Relaxed structures from a DFT study of the Σ51 (117)[1-10] symmetric tilt grain boundary in fluorite CoSi2

They can include metastable forms and reference structures, such as a clean host or a free molecule. Learned potentials proposed many of the starting structures, and made any amorphous part.

One form of the boundary (66 Co and 132 Si atoms), relaxed in r2SCAN:
198
Lattice="7.5173 0 0 -1.8793 13.4211 0 0 0 24.7639" pbc="T T T"
Si 0.939 4.713 0.323
Si 4.7 4.713 0.33
Co -0.932 12.255 0.494
Co 2.812 12.257 0.49
Si 2.822 6.474 0.746
Si 6.575 6.471 0.743
Si 0.939 8.272 1.034
Si 4.699 8.258 1.022
Co 0.937 2.581 1.1
Co 4.701 2.592 1.126
Si -0.945 10.088 1.392
Si 2.823 10.087 1.391
Si 0.94 12.004 1.786
Si 4.698 11.978 1.774
Si 0.94 0.495 2.04
Si 4.697 0.494 2.033
Co 0.939 6.206 2.119
Co 4.699 6.194 2.16
Si 2.814 2.307 2.328
Si 6.582 2.3 2.338
Co 0.936 9.832 2.719
Co 4.702 9.783 2.741
Si 0.936 4.007 2.893
Si 4.699 4.011 2.944
Si 2.83 5.946 3.344
Si 6.568 5.945 3.345
Co 6.57 0.322 3.437
Co 2.827 0.358 3.461
Si 0.934 7.803 3.83
Si 4.704 7.746 3.921
Si -0.937 9.531 4.106
Si 2.817 9.494 4.083
Si 0.925 11.475 4.244
Si 4.708 11.458 4.241
Co 2.795 3.441 4.294
Co 6.596 3.457 4.297
Si 2.821 13.208 4.4
Si -0.942 13.272 4.42
Co -0.914 7.499 5.4
Co 2.797 7.48 5.399
Si 4.697 3.394 5.495
Si -0.267 5.313 5.486
Si 2.148 5.302 5.482
Co 2.816 11.244 5.513
Si 6.506 1.367 5.643
Si 0.935 3.116 5.64
Co -0.942 11.312 5.552
Si 2.883 1.37 5.653
Si 2.82 13.067 6.734
Si -0.943 13.285 6.713
Co 2.852 3.635 6.85
Si 4.7 7.64 6.817
Si -0.94 9.431 6.847
Si 2.818 9.412 6.849
Si 4.705 11.331 6.836
Si 0.928 11.351 6.832
Co 6.543 3.643 6.853
Si 0.939 7.681 6.912
Co 4.704 1.914 7.28
Si 2.836 5.929 7.656
Si 6.561 5.927 7.661
Co 2.849 0.168 7.759
Co 6.546 0.152 7.768
Si 0.939 4.024 8.212
Si 4.697 4.154 8.189
Co 4.698 9.523 8.25
Co 0.937 9.58 8.264
Si 2.749 2.257 8.698
Si 6.647 2.253 8.694
Co 4.698 6.371 8.814
Co 0.94 6.29 8.854
Si 0.94 0.436 9.084
Si 4.695 0.36 9.134
Si 0.94 11.818 9.31
Si 4.697 11.804 9.312
Si -0.94 9.99 9.624
Si 2.817 9.985 9.626
Co 4.698 2.552 9.852
Co 0.938 2.564 9.981
Si 0.94 8.228 10.129
Si 4.697 8.244 10.151
Si 2.819 6.44 10.305
Si 6.577 6.442 10.308
Co -0.941 12.142 10.556
Co 2.819 12.117 10.59
Si 0.94 4.707 10.746
Si 4.698 4.687 10.726
Si 2.844 2.772 11.241
Si 6.551 2.772 11.24
Co 2.814 8.447 11.398
Co -0.936 8.456 11.395
Si 0.94 0.878 11.57
Si 4.698 0.889 11.558
Si 0.934 12.459 11.882
Si 4.703 12.47 11.875
Co 2.827 4.924 12.042
Co 6.569 4.924 12.042
Si -0.933 10.578 12.215
Si 2.813 10.557 12.23
Si 0.938 8.708 12.712
Si 4.699 8.709 12.705
Co 2.826 1.164 12.872
Co 6.57 1.166 12.876
Si 2.816 6.948 13.128
Si -0.937 6.95 13.125
Si 4.698 5.149 13.416
Si 0.939 5.163 13.404
Co 0.937 10.83 13.508
Co 4.701 10.84 13.482
Si 2.815 3.334 13.773
Si 6.583 3.333 13.774
Si 0.94 1.443 14.156
Si 4.698 1.417 14.168
Si 0.941 12.927 14.415
Si 4.698 12.926 14.422
Co 0.939 7.227 14.542
Co 4.699 7.215 14.501
Si -0.944 11.121 14.72
Si 2.824 11.114 14.71
Co 0.936 3.638 15.123
Co 4.702 3.589 15.101
Si 0.939 9.41 15.326
Si 4.702 9.414 15.275
Si -0.93 7.476 15.727
Si 2.808 7.475 15.726
Co -0.932 13.099 15.819
Co 2.811 13.063 15.843
Si 4.704 5.618 16.212
Si 0.934 5.675 16.303
Si 2.821 3.927 16.465
Si 6.575 3.89 16.488
Si 4.713 1.946 16.626
Si 0.93 1.963 16.623
Co -0.958 9.964 16.679
Co 2.843 9.98 16.676
Si 6.58 0.149 16.802
Si 2.817 0.213 16.782
Co 2.841 5.941 17.781
Co 6.552 5.922 17.782
Co 6.58 2.109 17.934
Co 2.822 2.177 17.895
Si 3.49 8.119 17.864
Si 5.905 8.108 17.868
Si 0.941 10.027 17.877
Si 4.703 10.305 18.022
Si -0.868 12.054 18.025
Si 2.755 12.051 18.035
Si 6.581 0.136 19.095
Si 2.818 0.354 19.116
Si 0.933 2.091 19.218
Si 4.71 2.07 19.214
Si 2.819 4.009 19.23
Si 6.577 3.99 19.229
Si 0.938 5.781 19.199
Co -0.905 9.778 19.234
Co 2.786 9.787 19.232
Si 4.699 5.74 19.294
Co 0.934 11.507 19.662
Si -0.923 7.494 20.043
Si 2.802 7.492 20.038
Co -0.908 13.269 20.15
Co 2.789 13.253 20.141
Co 4.701 3.841 20.646
Co 0.94 3.898 20.632
Si 0.941 9.267 20.571
Si 4.699 9.397 20.594
Si -1.009 11.168 21.076
Si 2.889 11.164 21.08
Co 0.94 7.05 21.196
Co 4.698 7.131 21.236
Si 4.698 12.985 21.466
Si 0.943 13.061 21.516
Si 0.941 1.617 21.694
Si 4.698 1.603 21.692
Si 2.821 3.437 22.008
Si 6.578 3.431 22.006
Co 0.94 10.869 22.233
Co 4.7 10.857 22.362
Si 0.941 5.177 22.533
Si 4.698 5.194 22.511
Si -0.939 6.979 22.69
Si 2.819 6.981 22.687
Co 6.579 1.279 22.938
Co 2.819 1.304 22.972
Si 0.94 8.734 23.108
Si 4.698 8.714 23.128
Si -0.913 10.649 23.622
Si 2.794 10.649 23.623
Co 2.824 4.974 23.78
Co 6.574 4.965 23.777
Si 0.94 12.532 23.94
Si 4.698 12.543 23.952
Si 0.935 0.951 24.257
Si 4.704 0.962 24.264
Co -0.931 8.497 24.423
Co 2.811 8.497 24.424
Si 6.571 2.843 24.597
Si 2.825 2.864 24.612

One form of the boundary (66 Co and 132 Si atoms), relaxed in r2SCAN:
198
Lattice="7.5173 0 0 -1.8793 13.4211 0 0 0 24.7609" pbc="T T T"
Si 0.942 2.721 0.003
Si 4.695 2.725 0.002
Si 2.82 4.624 0.494
Si 6.574 4.62 0.481
Co 4.696 12.101 0.687
Co 0.941 12.151 0.658
Si 0.935 6.276 0.874
Si 4.698 6.359 0.959
Si -1.021 8.174 1.198
Si 2.898 8.176 1.204
Co 2.822 2.515 1.305
Co 6.573 2.501 1.287
Si 0.943 10.099 1.623
Si 4.696 9.978 1.673
Si -0.939 11.815 1.946
Si 2.819 11.812 1.949
Si 2.821 0.412 2.165
Si 6.576 0.406 2.164
Co 2.794 6.169 2.397
Co 6.596 6.163 2.379
Co 0.938 7.942 2.463
Si 0.939 2.207 2.58
Si 4.698 2.208 2.583
Co -0.901 9.614 3.006
Co 2.783 9.591 3.026
Si 2.818 3.937 3.102
Si 6.577 3.921 3.058
Co 0.939 0.118 3.481
Co 4.7 0.118 3.484
Si 0.953 5.72 3.543
Si 4.675 5.83 3.548
Si -0.937 7.649 4.296
Si 2.819 7.619 4.341
Si 4.696 9.437 4.4
Si -0.939 11.364 4.439
Si 2.819 11.362 4.44
Co 0.944 3.537 4.482
Co 4.691 3.578 4.461
Si 0.939 9.414 4.498
Si 0.939 13.186 4.511
Si 4.699 13.205 4.513
Si 4.663 1.361 5.541
Si 0.972 1.351 5.551
Si 6.577 3.167 5.708
Si 2.822 3.383 5.713
Co 4.7 11.315 5.729
Si 5.352 5.331 5.759
Si 0.268 5.355 5.759
Co 0.94 11.312 5.753
Co 4.701 7.514 5.869
Co 0.921 7.529 5.968
Si 0.939 13.336 6.81
Si 4.701 13.336 6.807
Co 0.949 3.518 7.001
Co 4.694 3.475 6.995
Si -0.946 11.529 7.012
Si 2.827 11.527 7.009
Si 4.698 9.544 7.153
Si 0.936 9.551 7.194
Si 2.821 7.78 7.39
Si -0.947 7.825 7.453
Co 0.941 0.4 7.805
Co 4.698 0.402 7.798
Si 0.959 5.946 7.928
Si 4.683 5.955 7.914
Si 2.822 4.044 8.33
Si 6.577 4.037 8.37
Co 2.823 9.848 8.508
Co -0.946 9.873 8.529
Si 0.941 2.35 8.945
Si 4.7 2.34 8.95
Co 2.831 6.211 9.136
Si 2.819 0.55 9.208
Si 6.579 0.55 9.209
Co 6.567 6.216 9.157
Si -0.94 12.048 9.464
Si 2.818 12.04 9.459
Si 0.943 10.133 9.85
Si 4.694 10.154 9.839
Co 2.824 2.639 10.169
Co 6.573 2.633 10.179
Si -0.933 8.303 10.206
Si 2.814 8.299 10.197
Si 0.939 6.496 10.512
Si 4.7 6.497 10.539
Co 0.94 12.297 10.736
Co 4.697 12.304 10.74
Si 2.835 4.752 10.973
Si 6.565 4.752 10.985
Si 0.941 2.902 11.434
Si 4.697 2.906 11.441
Co 4.694 8.561 11.531
Co 0.946 8.527 11.575
Si 2.815 0.976 11.754
Si 6.583 0.977 11.761
Si -0.939 12.584 12.053
Si 2.817 12.559 12.052
Co 0.946 5.018 12.271
Co 4.694 5.028 12.357
Si 0.943 10.696 12.383
Si 4.696 10.7 12.384
Si -0.936 8.801 12.861
Si 2.818 8.797 12.875
Co 4.697 1.27 13.039
Co 0.942 1.321 13.068
Si 0.94 7.062 13.34
Si 4.703 7.145 13.254
Si 2.74 5.245 13.584
Si 6.659 5.247 13.579
Co -0.935 10.92 13.667
Co 2.816 10.906 13.686
Si 4.695 3.322 14.003
Si 0.942 3.443 14.053
Si 2.819 1.609 14.33
Si 6.577 1.606 14.326
Si -0.938 13.015 14.544
Si 2.817 13.009 14.546
Co 4.7 5.479 14.844
Co -0.958 7.258 14.759
Co 2.844 7.252 14.777
Si 0.94 11.213 14.964
Si 4.699 11.214 14.961
Co 2.855 3.83 15.407
Co 6.539 3.807 15.386
Si -0.939 9.5 15.439
Si 2.82 9.484 15.482
Si 0.963 7.591 15.928
Si 4.685 7.701 15.923
Co 0.938 13.303 15.865
Co 4.699 13.303 15.861
Si 2.819 5.803 16.722
Si 6.575 5.772 16.676
Si 2.819 2.059 16.82
Si 6.577 2.057 16.819
Si 0.942 3.984 16.78
Co 0.947 9.843 16.841
Si 0.938 0.216 16.894
Si 4.699 0.235 16.892
Si 4.699 4.007 16.878
Co 4.694 9.884 16.862
Si 0.975 12.06 17.922
Si 4.666 12.07 17.931
Co 0.938 2.106 18.109
Co 4.698 2.109 18.133
Si 0.286 8.09 18.139
Si 5.37 8.066 18.14
Si 2.816 10.038 18.093
Si -0.939 10.254 18.088
Co 0.937 5.907 18.25
Co 4.717 5.892 18.349
Si 0.937 0.085 19.188
Si 4.699 0.085 19.19
Si 2.811 1.894 19.389
Si 6.584 1.893 19.392
Co 0.944 9.946 19.375
Co 4.689 9.903 19.381
Si 0.94 3.878 19.533
Si 4.702 3.87 19.575
Si 2.817 5.641 19.77
Si 6.585 5.596 19.833
Co 0.94 13.019 20.178
Co 4.697 13.021 20.185
Si 0.955 7.466 20.295
Si 4.679 7.475 20.309
Si 2.816 9.377 20.71
Si -0.939 9.384 20.75
Co 6.584 3.548 20.909
Co 2.815 3.573 20.888
Si 0.938 11.081 21.33
Si 4.697 11.072 21.326
Co -0.929 7.205 21.537
Co 2.807 7.21 21.516
Si -0.941 12.871 21.59
Si 2.819 12.871 21.589
Si 2.819 1.381 21.839
Si 6.578 1.373 21.844
Si 0.944 3.267 22.22
Si 4.695 3.288 22.23
Co 2.814 10.783 22.55
Si 2.824 5.122 22.578
Si 6.571 5.118 22.586
Co -0.935 10.788 22.56
Si 0.938 6.925 22.92
Si 4.699 6.925 22.892
Co 0.941 1.117 23.121
Co 4.698 1.124 23.116
Si -0.927 8.67 23.365
Si 2.803 8.669 23.354
Si 0.941 10.515 23.821
Si 4.697 10.519 23.815
Co 0.944 4.86 23.911
Co 4.692 4.894 23.956
Si -0.945 12.444 24.141
Si 2.823 12.446 24.134
Si 6.577 0.837 24.433
Si 2.821 0.862 24.433
Co 0.944 8.393 24.737
Co 4.692 8.403 24.652

One form of the boundary (62 Co and 124 Si atoms), relaxed in r2SCAN:
186
Lattice="7.5173 0 0 1.8793 13.4211 0 0 0 23.329" pbc="T T T"
Co 4.692 10.44 0.103
Co 8.454 10.45 0.125
Si 0.933 4.708 0.436
Si 4.693 4.715 0.424
Si 2.818 6.487 0.742
Si 6.567 6.481 0.744
Co 2.818 0.819 0.758
Co 6.572 0.828 0.77
Si 4.697 8.339 1.075
Si 8.449 8.35 1.104
Si 2.82 10.227 1.422
Si 6.568 10.216 1.42
Si 4.696 12.124 1.69
Si 8.455 12.132 1.697
Co 2.82 4.4 1.791
Co 6.562 4.396 1.811
Si 0.937 0.525 1.988
Si 4.694 0.517 1.989
Co 2.825 8.072 2.391
Co 6.562 8.051 2.402
Si 2.816 2.225 2.568
Si 6.572 2.233 2.609
Si 0.917 4.127 3.022
Si 4.703 4.117 3.031
Co 2.824 11.993 3.113
Co 6.571 11.979 3.107
Si 2.811 6.018 3.466
Si 6.581 5.979 3.513
Si 4.696 7.729 3.739
Si 8.45 7.745 3.707
Co 0.935 1.689 3.927
Co 4.7 1.657 3.948
Si 2.831 9.726 3.898
Si 6.569 9.719 3.898
Si 4.697 11.504 4.117
Si 8.457 11.535 4.106
Co 0.946 5.713 4.921
Co 4.701 5.69 4.997
Co 8.459 9.514 5.133
Si 2.817 1.353 5.209
Si 6.57 1.54 5.213
Si 1.563 3.526 5.218
Si 4.031 3.52 5.218
Co 4.7 9.465 5.187
Si 2.789 12.91 5.409
Si 6.603 12.935 5.407
Co 0.928 1.662 6.445
Si 8.455 7.684 6.353
Si 4.701 11.333 6.417
Si 8.461 11.337 6.411
Co 4.7 1.74 6.483
Si 6.466 5.727 6.55
Si 4.711 7.593 6.509
Si 2.818 9.474 6.477
Si 6.584 9.481 6.477
Si 2.947 5.743 6.56
Si 4.725 3.908 7.489
Co 2.822 11.603 7.464
Co 6.581 11.623 7.456
Si 0.942 3.647 7.552
Co 0.953 5.864 7.6
Si 6.564 2.044 7.841
Si 2.837 2.023 7.885
Co 2.786 7.685 7.904
Co 6.626 7.683 7.898
Si 0.942 0.277 8.319
Si 4.701 0.291 8.317
Co 6.614 4.316 8.628
Co 2.807 4.298 8.657
Si 4.702 11.868 8.773
Si 8.46 11.869 8.775
Si 2.815 9.867 9
Si 6.593 9.876 8.999
Si 4.705 8.063 9.214
Si 8.462 8.074 9.291
Co 2.822 0.589 9.612
Co 6.579 0.606 9.59
Si 2.817 6.331 9.784
Si 6.591 6.339 9.782
Si 0.947 4.547 10.117
Si 4.707 4.541 10.073
Co 4.702 10.123 10.279
Co 8.465 10.157 10.308
Si 6.586 2.736 10.441
Si 2.822 2.728 10.453
Si 0.938 0.847 10.855
Si 4.705 0.85 10.85
Co 0.946 6.646 11.115
Co 4.704 6.65 11.055
Si 4.7 12.3 11.188
Si 8.463 12.326 11.187
Si 2.83 10.465 11.624
Si 6.579 10.468 11.615
Co 0.943 2.971 11.79
Co 4.705 2.981 11.767
Si 4.704 8.706 12.089
Si 8.463 8.713 12.101
Si 2.83 6.94 12.408
Si 6.578 6.934 12.407
Co 2.825 12.593 12.434
Co 6.579 12.602 12.423
Si 4.7 5.082 12.74
Si 0.948 5.071 12.768
Si 2.829 3.205 13.085
Si 6.576 3.194 13.087
Si 0.941 1.289 13.361
Si 4.701 1.298 13.355
Co 2.835 9.026 13.476
Co 6.576 9.021 13.455
Si 4.703 12.904 13.653
Si 8.46 12.896 13.653
Co 6.572 5.349 14.056
Co 2.835 5.37 14.067
Si 6.581 11.196 14.232
Si 2.825 11.188 14.273
Si 4.693 9.304 14.695
Si 8.48 9.294 14.686
Co 2.826 1.442 14.772
Co 6.573 1.428 14.777
Si 6.586 7.404 15.131
Si 2.816 7.442 15.177
Si 0.947 5.676 15.372
Si 4.7 5.692 15.403
Si 2.827 3.702 15.563
Si 6.566 3.695 15.563
Co 8.462 11.732 15.592
Co 4.697 11.765 15.612
Si 0.94 1.886 15.77
Si 4.699 1.917 15.782
Co 8.45 7.708 16.586
Co 4.696 7.731 16.662
Co 0.938 3.907 16.798
Co 4.696 3.956 16.851
Si 5.366 9.901 16.882
Si 7.834 9.895 16.882
Si 2.827 11.881 16.878
Si 6.579 12.069 16.873
Si 2.793 0.486 17.072
Si 6.608 0.511 17.074
Si 0.941 5.737 18.018
Si 0.936 2.084 18.076
Si 4.695 2.088 18.081
Si 2.812 3.94 18.141
Si 6.579 3.947 18.141
Co 4.697 11.681 18.148
Co 8.468 11.759 18.11
Si 4.685 5.828 18.174
Si 2.93 7.694 18.214
Si 6.45 7.678 18.225
Co 2.815 1.798 19.121
Co 6.574 1.818 19.128
Si 4.671 9.513 19.154
Si 8.455 9.774 19.217
Co 8.443 7.557 19.265
Si 2.833 11.377 19.505
Si 6.56 11.398 19.55
Co 2.771 5.738 19.562
Co 6.611 5.737 19.569
Si 4.696 13.13 19.982
Si 8.455 13.144 19.984
Co 2.783 9.105 20.292
Co 6.589 9.123 20.321
Si 0.937 1.552 20.44
Si 4.694 1.553 20.438
Si 2.803 3.545 20.664
Si 6.582 3.554 20.665
Si 4.691 5.358 20.878
Si 0.935 5.347 20.956
Co 2.818 12.815 21.255
Co 6.575 12.832 21.276
Si 2.806 7.082 21.446
Si 6.58 7.09 21.448
Si 4.69 8.88 21.737
Si 8.449 8.874 21.782
Co 4.694 3.298 21.944
Co 0.932 3.264 21.973
Si 2.81 10.685 22.105
Si 6.575 10.693 22.117
Si 4.691 12.571 22.515
Si 8.458 12.574 22.519
Co 4.692 6.771 22.719
Co 8.451 6.775 22.779
Si 0.934 1.095 22.852
Si 4.696 1.121 22.853
Si 2.818 2.953 23.279
Si 6.567 2.956 23.289

One form of the boundary (32 Co and 64 Si atoms), relaxed in r2SCAN:
96
Lattice="3.7587 0 0 1.8793 13.4211 0 0 0 24.2307" pbc="T T T"
Si 0.94 4.557 0.228
Co 4.698 10.433 0.179
Si 2.819 6.398 0.627
Co 2.819 0.694 0.834
Si 4.698 8.294 1.024
Si 2.819 10.228 1.486
Co 2.819 4.166 1.585
Si 4.698 12.029 1.808
Si 0.94 0.402 2.08
Co 2.819 8.094 2.297
Si 2.819 2.072 2.658
Si 0.94 3.771 2.793
Si 2.819 5.982 3.055
Co 2.819 11.875 3.233
Si 4.698 7.757 3.659
Si 2.819 9.547 4.045
Co 0.94 1.576 4.094
Co 0.94 5.483 4.178
Si 4.698 11.368 4.253
Si 2.819 1.769 5.403
Si 0.94 3.531 5.403
Si 2.819 5.211 5.403
Co 4.698 9.347 5.403
Si 2.819 12.881 5.403
Co 0.94 5.483 6.627
Si 4.698 11.368 6.552
Co 0.94 1.576 6.711
Si 2.819 9.547 6.76
Si 4.698 7.757 7.146
Co 2.819 11.875 7.572
Si 2.819 5.982 7.75
Si 0.94 3.771 8.012
Si 2.819 2.072 8.147
Co 2.819 8.094 8.508
Si 0.94 0.402 8.725
Si 4.698 12.029 8.997
Co 2.819 4.166 9.22
Si 2.819 10.228 9.319
Si 4.698 8.294 9.781
Co 2.819 0.694 9.972
Si 2.819 6.398 10.178
Si 0.94 4.557 10.577
Co 4.698 10.433 10.626
Si 2.819 2.734 11.008
Si 0.94 0.907 11.3
Co 0.94 6.711 11.46
Si 4.698 12.515 11.621
Si 2.819 10.688 11.912
Co 0.94 2.988 12.295
Si 4.698 8.864 12.343
Si 2.819 7.023 12.742
Co 2.819 12.727 12.949
Si 0.94 5.127 13.139
Si 2.819 3.193 13.602
Co 2.819 9.255 13.7
Si 0.94 1.392 13.923
Si 4.698 13.019 14.195
Co 2.819 5.327 14.413
Si 2.819 11.349 14.773
Si 4.698 9.65 14.908
Si 2.819 7.439 15.17
Co 2.819 1.546 15.349
Si 0.94 5.664 15.774
Si 2.819 3.874 16.16
Co 4.698 11.845 16.209
Co 4.698 7.938 16.294
Si 0.94 2.053 16.368
Si 2.819 0.54 17.518
Co 0.94 4.074 17.518
Si 2.819 8.21 17.518
Si 4.698 9.89 17.518
Si 2.819 11.652 17.518
Si 0.94 2.053 18.668
Co 4.698 7.938 18.742
Co 4.698 11.845 18.827
Si 2.819 3.874 18.875
Si 0.94 5.664 19.261
Co 2.819 1.546 19.687
Si 2.819 7.439 19.866
Si 4.698 9.65 20.128
Si 2.819 11.349 20.262
Co 2.819 5.327 20.623
Si 4.698 13.019 20.84
Si 0.94 1.392 21.113
Co 2.819 9.255 21.336
Si 2.819 3.193 21.434
Si 0.94 5.127 21.896
Co 2.819 12.727 22.087
Si 2.819 7.023 22.294
Co 0.94 2.988 22.741
Si 4.698 8.864 22.693
Si 2.819 10.688 23.123
Si 4.698 12.515 23.415
Co 0.94 6.711 23.576
Si 0.94 0.907 23.736
Si 2.819 2.734 24.028

One form of the boundary (32 Co and 64 Si atoms), relaxed in r2SCAN:
96
Lattice="3.7587 0 0 1.8793 13.4211 0 0 0 24.158" pbc="T T T"
Co 3.759 9.573 0.135
Si 3.759 3.834 0.312
Si 1.879 5.669 0.635
Co 3.759 13.281 0.921
Si 3.759 7.466 1.034
Si 1.879 9.328 1.414
Co 1.879 3.563 1.618
Si 3.759 11.139 1.824
Si 1.879 12.98 2.168
Co 1.879 7.255 2.354
Si 1.879 1.473 2.57
Si 3.759 3.291 2.922
Si 1.879 5.157 3.223
Co 1.879 10.812 3.185
Si 3.759 6.969 3.684
Co 3.759 1.173 3.886
Si 1.879 8.674 4.173
Si 3.759 10.44 4.409
Co 3.759 4.909 4.595
Si 1.879 12.51 4.614
Si 1.879 0.869 5.256
Si 3.759 2.671 5.587
Si 1.879 4.287 5.598
Co 3.759 8.303 5.62
Co 1.879 6.423 6.115
Si 3.759 10.469 6.809
Si 1.879 12.001 6.801
Co 1.879 2.535 6.941
Si 1.879 8.468 7.112
Si 3.759 6.585 7.428
Si 1.879 4.815 7.945
Co 3.759 12.562 7.85
Si 3.759 2.924 8.294
Co 3.759 8.799 8.305
Si 1.879 1.19 8.802
Co 3.759 5.085 9.146
Si 1.879 12.824 9.148
Si 3.759 10.894 9.436
Si 1.879 9.056 9.708
Co 3.759 1.475 10.075
Si 3.759 7.227 10.058
Si 1.879 5.386 10.499
Co 1.879 11.147 10.7
Si 3.759 3.594 10.914
Si 1.879 1.735 11.343
Co 1.879 7.506 11.388
Si 1.879 13.26 11.699
Si 3.759 11.447 12.037
Co 1.879 3.848 12.214
Si 1.879 9.587 12.391
Si 3.759 7.752 12.714
Co 1.879 0.141 13
Si 1.879 5.955 13.113
Si 3.759 4.093 13.493
Co 3.759 9.858 13.697
Si 1.879 2.282 13.903
Si 3.759 0.441 14.247
Co 3.759 6.166 14.433
Si 3.759 11.948 14.649
Si 1.879 10.13 15.001
Co 3.759 2.609 15.264
Si 3.759 8.264 15.302
Si 1.879 6.452 15.763
Co 1.879 12.248 15.965
Si 3.759 4.747 16.252
Si 1.879 2.981 16.488
Si 3.759 0.911 16.693
Co 1.879 8.512 16.674
Si 3.759 12.552 17.335
Co 1.879 5.118 17.7
Si 3.759 9.134 17.677
Si 1.879 10.75 17.666
Co 3.759 6.998 18.194
Si 3.759 1.421 18.88
Si 1.879 2.952 18.888
Co 3.759 10.886 19.02
Si 3.759 4.953 19.191
Si 1.879 6.836 19.507
Co 1.879 0.859 19.929
Si 3.759 8.606 20.024
Co 1.879 4.622 20.384
Si 1.879 10.497 20.373
Si 3.759 12.231 20.881
Si 3.759 0.597 21.227
Co 1.879 8.336 21.225
Si 1.879 2.527 21.515
Si 3.759 4.365 21.787
Si 1.879 6.194 22.137
Co 1.879 11.946 22.154
Si 3.759 8.035 22.578
Co 3.759 2.274 22.779
Si 1.879 9.827 22.993
Si 3.759 11.686 23.422
Co 3.759 5.916 23.467
Si 3.759 0.162 23.778
Si 1.879 1.974 24.116
